Relaxed structures: Fm-3m PbSe(100) on P63/mmc MoTe2(0001)

3 cells of PbSe(100) on 5 of MoTe2(0001), with [001] along [1-100]; the film is strained by −0.1% and −3.8% in the plane and +0.7% along its normal. The learned potential PET-MAD placed the film on the substrate, for up to three pairs of terminations. DFT then relaxed up to 6 Å on each side of the interface, with the rest of the substrate held and the rest of the film rigid, and the same atoms of each slab alone.

The strained slab of Fm-3m PbSe(100) alone (24 Pb and 24 Se atoms), relaxed in r2SCAN+rVV10:
48
Lattice="0 6.1415 0 -8.8645 -3.0708 0 0 0 34.56" pbc="T T F"
Se -8.254 -2.528 6.508
Se -5.299 0.543 6.508
Se -2.344 3.614 6.508
Pb -8.253 0.547 6.559
Pb -2.343 0.547 6.559
Pb -5.298 3.617 6.559
Pb -8.257 -2.527 9.456
Se -8.257 0.543 9.482
Pb -5.302 0.544 9.456
Se -2.347 0.543 9.482
Se -5.302 3.614 9.482
Pb -2.347 3.615 9.456
Se -8.257 -2.522 12.637
Pb -8.257 0.549 12.637
Se -5.302 0.549 12.637
Pb -2.347 0.549 12.637
Pb -5.302 3.62 12.637
Se -2.347 3.62 12.637
Pb -8.257 -2.522 15.732
Se -8.257 0.549 15.732
Pb -5.302 0.549 15.732
Se -2.347 0.549 15.732
Se -5.302 3.62 15.732
Pb -2.347 3.62 15.732
Se -8.257 -2.522 18.826
Pb -8.257 0.549 18.826
Se -5.302 0.549 18.826
Pb -2.347 0.549 18.826
Pb -5.302 3.62 18.826
Se -2.347 3.62 18.826
Pb -8.257 -2.522 21.921
Se -8.257 0.549 21.921
Pb -5.302 0.549 21.921
Se -2.347 0.549 21.921
Se -5.302 3.62 21.921
Pb -2.347 3.62 21.921
Se -8.254 -2.534 25.119
Pb -8.256 0.542 25.128
Se -5.299 0.537 25.119
Pb -2.346 0.542 25.128
Pb -5.301 3.613 25.128
Se -2.344 3.608 25.119
Pb -8.249 -2.519 28.02
Se -8.245 0.543 28.048
Se -2.335 0.543 28.048
Pb -5.295 0.552 28.02
Se -5.29 3.614 28.048
Pb -2.34 3.623 28.02
